Relaxed surfaces of KHf3Sc2B8O2 (P-3m1)

Miller indices refer to the conventional cell with roughly a = 3.1 Å, c = 20.4 Å. A slab's termination, or an adsorbate's site, needn't be the most stable one. Unless it was free, the lattice is the bulk crystal's, which may come from another functional.

A (11-22) slab (56 B, 21 Hf, 7 K, 14 O and 14 Sc atoms), relaxed in r2SCAN with the first 42 atoms held:
112
Lattice="5.4367 0 0 0 20.6268 0 0 0 26.1973" pbc="T T F"
Sc 2.718 6.256 11.205
Hf 0 16.232 11.154
O 4.531 7.369 11.377
B 1.812 17.946 11.417
B 3.624 17.959 11.419
K 2.718 9.358 11.683
Hf 0 19.671 11.683
B 1.812 0.758 11.947
B 3.624 0.77 11.949
O 0.906 11.347 11.989
Hf 0 2.484 12.213
Sc 2.718 12.46 12.161
B 4.531 14.232 12.434
B 0.906 14.294 12.443
B 1.812 4.184 12.474
B 3.624 4.245 12.484
Hf 2.718 15.993 12.705
Sc 0 6.017 12.757
O 1.812 7.13 12.928
B 0.906 17.72 12.971
B 4.531 17.707 12.969
K 0 9.119 13.234
Hf 2.718 19.433 13.234
B 0.906 0.531 13.5
B 4.531 0.519 13.498
O 3.624 11.108 13.541
Sc 0 12.221 13.712
Hf 2.718 2.245 13.764
B 4.531 3.945 14.026
B 0.906 4.007 14.035
B 1.812 13.993 13.985
B 3.624 14.055 13.994
Sc 2.718 5.778 14.308
Hf 0 15.755 14.256
O 4.531 6.891 14.479
B 1.812 17.468 14.52
B 3.624 17.481 14.522
K 2.718 8.88 14.785
Hf 0 19.194 14.785
B 1.812 0.28 15.049
B 3.624 0.292 15.051
O 0.906 10.869 15.092
K 2.69 9.956 7.829
B 3.478 14.927 8.035
B 1.924 15.01 8.009
B 0.777 4.907 8.111
B 4.683 4.877 8.086
Sc 2.794 6.555 8.13
Hf 0.014 16.846 8.055
O 4.24 7.834 8.362
B 1.84 18.443 8.365
B 3.604 18.447 8.363
Hf 0.001 20.163 8.525
B 1.859 1.222 8.901
B 3.59 1.207 8.904
Hf 0.003 2.827 9.03
O 1.08 11.774 9.022
Sc 2.615 12.996 9.104
B 1.844 4.59 9.346
B 4.552 14.806 9.321
B 0.873 14.856 9.316
B 3.607 4.705 9.387
Sc 5.398 6.618 9.606
Hf 2.726 16.554 9.606
O 1.79 7.531 9.693
K 5.404 9.647 9.853
B 0.902 18.218 9.865
B 4.544 18.21 9.863
Hf 2.721 19.91 10.103
B 0.91 0.985 10.395
B 4.529 0.972 10.393
O 3.66 11.667 10.365
Sc 0.025 12.661 10.511
Hf 2.721 2.705 10.639
B 0.893 4.447 10.937
B 4.547 4.398 10.92
B 1.817 14.503 10.902
B 3.621 14.577 10.906
Hf 5.433 1.969 15.276
Sc 2.706 11.984 15.255
B 4.546 13.799 15.526
B 0.906 13.851 15.538
B 1.789 3.659 15.574
B 3.629 3.75 15.585
Hf 2.72 15.521 15.856
Sc 5.4 5.538 15.977
B 0.897 17.242 16.086
B 4.54 17.229 16.089
O 1.767 6.539 16.19
Hf 2.719 18.948 16.395
B 0.899 0.026 16.598
B 4.538 0.016 16.601
K 0.02 8.638 16.679
Hf 2.723 1.769 16.87
O 3.634 10.695 16.871
Sc 0.03 11.803 16.874
B 1.868 13.511 16.971
B 3.616 13.609 17.005
B 4.575 3.309 17.071
B 0.866 3.354 17.068
Sc 2.801 5.127 17.382
Hf 0.006 15.311 17.403
O 4.291 6.392 17.502
B 1.837 17.004 17.577
B 3.592 16.991 17.585
Hf 0.005 18.689 17.922
B 1.845 20.501 18.116
B 3.596 20.494 18.112
Hf 0.011 1.409 18.346
O 1.05 10.686 18.252
Sc 2.646 11.801 18.291
K 2.728 8.409 18.416
